Relaxed structures from a DFT study of AlMe2(OiPr) adsorbed on amorphous InGaZnO4 with 6.9 OH per nm²

They can include metastable forms and reference structures, such as a clean host or a free molecule. Learned potentials proposed many of the starting structures, and made any amorphous part.

A slab (AlC5Ga12H27In12O56Zn12), relaxed in r2SCAN+rVV10 with the first 49 atoms held:
125
Lattice="10.829 0 0 0.3179 10.7511 0 0 0 36" pbc="T T F"
H 6.159 1.301 5.038
H 9.985 6.903 5
O 6.706 1.677 5.732
H 1.831 8.44 5.737
O 10.09 6.826 5.95
O 8.868 9.608 6.05
H 6.772 5.285 6.134
O 2.513 8.651 6.381
H 3.297 10.146 6.561
Zn 3.717 7.121 6.902
Zn 6.086 3.032 7.03
O 6.423 4.947 6.963
O 2.601 5.678 7.016
In 7.698 0.346 7.124
Zn 0.766 6.134 7.088
Ga 9.493 8.29 7.071
O 3.888 10.652 7.162
O 5.386 7.717 7.442
O 4.489 2.702 8.114
O 0.259 7.92 8.051
O 1.716 3.176 8.243
Zn 1.709 9.127 8.236
Ga 4.83 9.322 8.173
O 7.258 2.042 8.269
In 2.622 1.39 8.402
H 9.552 5.044 8.396
O 10.501 5.272 8.447
O 8.415 7.617 8.45
O 6.345 10.305 8.376
In 3.377 4.463 8.578
In 6.727 6.307 8.645
O 9.246 10.389 8.787
O 0.994 0.127 8.881
O 3.435 8.629 9.243
In 5.629 1.426 9.6
O 8.09 4.944 9.619
O 4.987 5.459 9.582
Ga 10.218 0.599 9.681
O 9.913 2.411 9.734
Zn 8.079 2.971 9.749
In 10.23 7.105 9.838
In 7.68 9.351 9.783
In 0.573 3.853 9.89
O 3.678 0.929 10.12
O 2.184 5.177 10.183
Zn 4.381 7.154 10.381
O 6.287 7.765 10.385
O 6.467 2.804 10.964
Zn 2.419 8.977 10.968
O 0.56 8.512 10.874
O 6.569 0.066 10.971
O 1.554 2.371 11.127
O 10.404 5.541 11.206
Zn 5.66 4.558 11.273
Ga 8.686 4.979 11.43
O 9.975 0.338 11.527
O 8.762 8.317 11.462
Ga 2.908 1.19 11.879
O 3.289 7.305 11.901
Ga 7.108 7.551 12.051
Ga 10.284 9.332 12.097
O 8.93 3.313 12.198
O 7.2 5.726 12.222
In 2.285 5.424 12.289
O 3.077 10.099 12.317
In 10.769 2.176 12.45
In 6.522 1.227 12.61
O 4.293 4.65 12.679
O 4.451 1.705 12.894
O 5.993 8.396 13.212
Zn 4.08 8.595 13.169
O 1.624 1.292 13.45
O 0.947 4.052 13.531
Ga 4.811 3.296 13.796
O 1.23 6.585 13.803
O 10.752 9.528 13.861
O 6.654 2.863 14.014
Ga 8.44 3.343 14.002
O 7.767 10.694 14.007
H 5.786 5.864 14.116
Zn 1.848 10.253 14.215
H 1.756 7.265 14.277
O 9.74 2.082 14.433
O 9.081 4.97 14.591
Ga 6.929 9.181 14.612
Zn 9.219 0.28 14.726
O 2.884 8.657 14.731
Ga 0.177 5.342 14.793
O 8.22 7.851 14.78
O 6.071 5.592 14.999
In 1.573 2.542 15.075
O 3.673 3.205 15.286
Ga 7.787 6.137 15.283
Zn 10.114 8.345 15.316
H 3.405 8.779 15.536
H 3.708 4.01 15.817
O 5.704 9.384 15.931
O 1.451 0.657 16.004
O 10.537 6.672 16.11
O 0.994 4.228 16.153
H 5.656 10.292 16.244
O 9.97 10.041 16.341
H 0.675 0.427 16.533
H 6.262 4 16.824
H 0.612 4.271 17.04
O 8.096 5.969 17.139
H 5.399 6.436 17.148
H 9.416 10.013 17.126
Al 9.802 6.41 17.714
H 7.623 3.446 17.824
C 6.734 4.079 17.806
C 7.101 5.521 18.101
C 5.916 6.464 18.108
H 6.24 7.489 18.293
H 10.207 3.848 18.395
H 8.738 8.643 18.487
H 6.033 3.704 18.555
H 10.488 8.716 18.743
C 10.454 4.852 18.764
C 9.617 8.057 18.786
H 5.216 6.174 18.895
H 0.698 4.868 18.992
H 7.602 5.569 19.076
H 9.965 4.913 19.744
H 9.464 7.816 19.844

A slab (AlC5Ga12H27In12O56Zn12), relaxed in r2SCAN+rVV10 with the first 49 atoms held:
125
Lattice="10.829 0 0 0.3179 10.7511 0 0 0 36" pbc="T T F"
H 6.159 1.301 5.038
H 9.985 6.903 5
O 6.706 1.677 5.732
H 1.831 8.44 5.737
O 10.09 6.826 5.95
O 8.868 9.608 6.05
H 6.772 5.285 6.134
O 2.513 8.651 6.381
H 3.297 10.146 6.561
Zn 3.717 7.121 6.902
Zn 6.086 3.032 7.03
O 6.423 4.947 6.963
O 2.601 5.678 7.016
In 7.698 0.346 7.124
Zn 0.766 6.134 7.088
Ga 9.493 8.29 7.071
O 3.888 10.652 7.162
O 5.386 7.717 7.442
O 4.489 2.702 8.114
O 0.259 7.92 8.051
O 1.716 3.176 8.243
Zn 1.709 9.127 8.236
Ga 4.83 9.322 8.173
O 7.258 2.042 8.269
In 2.622 1.39 8.402
H 9.552 5.044 8.396
O 10.501 5.272 8.447
O 8.415 7.617 8.45
O 6.345 10.305 8.376
In 3.377 4.463 8.578
In 6.727 6.307 8.645
O 9.246 10.389 8.787
O 0.994 0.127 8.881
O 3.435 8.629 9.243
In 5.629 1.426 9.6
O 8.09 4.944 9.619
O 4.987 5.459 9.582
Ga 10.218 0.599 9.681
O 9.913 2.411 9.734
Zn 8.079 2.971 9.749
In 10.23 7.105 9.838
In 7.68 9.351 9.783
In 0.573 3.853 9.89
O 3.678 0.929 10.12
O 2.184 5.177 10.183
Zn 4.381 7.154 10.381
O 6.287 7.765 10.385
O 6.467 2.804 10.964
Zn 2.419 8.977 10.968
O 0.56 8.512 10.874
O 6.569 0.065 10.971
O 1.554 2.371 11.127
O 10.405 5.542 11.206
Zn 5.661 4.558 11.273
Ga 8.687 4.979 11.43
O 9.975 0.338 11.527
O 8.762 8.317 11.463
Ga 2.908 1.19 11.879
O 3.289 7.305 11.901
Ga 7.107 7.55 12.051
Ga 10.284 9.332 12.097
O 8.931 3.313 12.196
O 7.2 5.725 12.222
In 2.285 5.424 12.289
O 3.077 10.099 12.316
In 10.769 2.176 12.45
In 6.521 1.226 12.611
O 4.293 4.651 12.68
O 4.451 1.705 12.894
O 5.993 8.394 13.214
Zn 4.08 8.595 13.17
O 1.624 1.292 13.45
O 0.949 4.053 13.532
Ga 4.811 3.296 13.796
O 1.231 6.586 13.803
O 10.752 9.529 13.861
O 6.655 2.864 14.013
Ga 8.44 3.344 14
O 7.764 10.693 14.01
H 5.787 5.866 14.121
Zn 1.848 10.254 14.216
H 1.756 7.265 14.277
O 9.739 2.083 14.432
O 9.082 4.972 14.586
Ga 6.926 9.179 14.616
Zn 9.217 0.281 14.725
O 2.884 8.657 14.731
Ga 0.177 5.344 14.793
O 8.219 7.853 14.792
O 6.073 5.591 15.003
In 1.575 2.543 15.075
O 3.674 3.205 15.286
Ga 7.79 6.136 15.286
Zn 10.115 8.349 15.318
H 3.406 8.779 15.535
H 3.71 4.01 15.817
O 5.697 9.38 15.931
O 1.453 0.658 16.004
O 10.539 6.675 16.11
O 0.99 4.227 16.153
O 9.975 10.047 16.341
H 5.651 10.286 16.25
H 0.675 0.428 16.53
H 6.296 3.958 16.787
H 0.617 4.276 17.044
O 8.106 5.945 17.14
H 9.422 10.019 17.125
H 5.405 6.375 17.177
Al 9.804 6.418 17.716
H 7.675 3.399 17.759
C 6.776 4.019 17.766
C 7.125 5.457 18.096
C 5.927 6.383 18.136
H 6.238 7.407 18.348
H 10.243 3.874 18.439
H 8.704 8.647 18.441
H 6.088 3.614 18.511
C 10.491 4.887 18.782
C 9.577 8.07 18.771
H 10.445 8.736 18.756
H 5.235 6.062 18.917
H 0.74 4.916 18.979
H 7.632 5.487 19.068
H 10.028 4.963 19.773
H 9.391 7.831 19.824

A slab (AlC5Ga12H27In12O56Zn12), relaxed in r2SCAN+rVV10 with the first 49 atoms held:
125
Lattice="10.829 0 0 0.3179 10.7511 0 0 0 36" pbc="T T F"
H 6.159 1.301 5.038
H 9.985 6.903 5
O 6.706 1.677 5.732
H 1.831 8.44 5.737
O 10.09 6.826 5.95
O 8.868 9.608 6.05
H 6.772 5.285 6.134
O 2.513 8.651 6.381
H 3.297 10.146 6.561
Zn 3.717 7.121 6.902
Zn 6.086 3.032 7.03
O 6.423 4.947 6.963
O 2.601 5.678 7.016
In 7.698 0.346 7.124
Zn 0.766 6.134 7.088
Ga 9.493 8.29 7.071
O 3.888 10.652 7.162
O 5.386 7.717 7.442
O 4.489 2.702 8.114
O 0.259 7.92 8.051
O 1.716 3.176 8.243
Zn 1.709 9.127 8.236
Ga 4.83 9.322 8.173
O 7.258 2.042 8.269
In 2.622 1.39 8.402
H 9.552 5.044 8.396
O 10.501 5.272 8.447
O 8.415 7.617 8.45
O 6.345 10.305 8.376
In 3.377 4.463 8.578
In 6.727 6.307 8.645
O 9.246 10.389 8.787
O 0.994 0.127 8.881
O 3.435 8.629 9.243
In 5.629 1.426 9.6
O 8.09 4.944 9.619
O 4.987 5.459 9.582
Ga 10.218 0.599 9.681
O 9.913 2.411 9.734
Zn 8.079 2.971 9.749
In 10.23 7.105 9.838
In 7.68 9.351 9.783
In 0.573 3.853 9.89
O 3.678 0.929 10.12
O 2.184 5.177 10.183
Zn 4.381 7.154 10.381
O 6.287 7.765 10.385
O 6.467 2.804 10.964
Zn 2.419 8.977 10.968
O 0.55 8.524 10.88
O 6.581 0.075 10.974
O 1.536 2.352 11.213
O 10.407 5.537 11.2
Zn 5.657 4.563 11.313
Ga 8.684 4.982 11.434
O 9.979 0.354 11.53
O 8.746 8.298 11.469
Ga 2.92 1.218 11.853
O 3.318 7.355 11.914
Ga 7.08 7.524 12.057
Ga 10.234 9.343 12.076
O 8.914 3.313 12.194
O 7.172 5.706 12.198
In 2.302 5.458 12.279
O 3.03 10.145 12.309
In 10.747 2.195 12.543
In 6.551 1.292 12.591
O 4.237 4.609 12.676
O 4.444 1.681 12.857
O 6.029 8.413 13.224
Zn 4.12 8.619 13.22
O 1 4.094 13.527
O 1.517 1.29 13.677
O 1.237 6.659 13.731
Ga 4.734 3.262 13.801
O 10.708 9.59 13.833
Zn 1.806 10.169 13.932
O 7.436 0.036 14.019
O 6.601 2.993 13.956
Ga 8.383 3.463 14.005
H 1.774 7.318 14.225
O 9.1 5.101 14.416
O 9.659 2.19 14.471
Ga 6.853 9.301 14.642
Zn 9.19 0.372 14.724
Ga 0.172 5.439 14.708
O 2.789 8.68 14.694
In 1.663 2.735 15.128
O 8.197 8.151 15.114
O 3.747 3.136 15.358
Zn 10.208 8.548 15.426
H 3.287 8.861 15.506
Ga 8.48 6.402 15.639
O 5.364 9.588 15.621
H 4.076 2.422 16.01
O 10.304 6.745 15.959
H 5.235 10.463 16.03
O 0.913 4.405 16.127
H 6.832 1.341 16.309
O 10.287 10.305 16.346
H 0.715 0.701 16.583
O 1.516 1.256 16.643
H 6.318 3.01 16.615
O 7.25 5.548 16.612
H 0.642 4.557 17.035
H 6.607 6.134 17.02
O 4.291 1.25 17.067
C 6.569 2.062 17.092
H 9.797 10.373 17.17
H 1.99 9.122 17.543
H 3.748 8.981 17.62
H 7.444 2.237 17.722
Al 2.751 0.726 17.898
C 5.417 1.529 17.923
C 2.887 9.513 18.04
H 6.434 10.235 18.001
H 5.116 2.302 18.643
C 5.821 0.279 18.692
H 2.812 9.194 19.085
H 2.58 2.901 19.294
H 5.318 10.65 19.305
H 6.657 0.5 19.358
C 2.48 1.83 19.504
H 1.474 1.685 19.915
H 3.176 1.607 20.32

The free adsorbate (AlC5H13O), relaxed in r2SCAN+rVV10:
20
AlC5H13O
Al 1.275 0.655 0.187
C 2.138 2.319 -0.314
H 1.47 2.977 -0.872
H 3.028 2.146 -0.926
H 2.48 2.87 0.568
C 2.195 -0.86 0.997
H 2.942 -0.546 1.73
H 2.736 -1.431 0.235
H 1.516 -1.559 1.491
C -1.298 -1.455 -1.096
C -1.328 -0.494 0.082
C -2.702 0.122 0.276
O -0.39 0.547 -0.127
H -1.536 -0.917 -2.016
H -2.024 -2.26 -0.966
H -0.308 -1.902 -1.203
H -1.063 -1.053 0.993
H -2.693 0.816 1.116
H -2.988 0.675 -0.621
H -3.452 -0.648 0.466
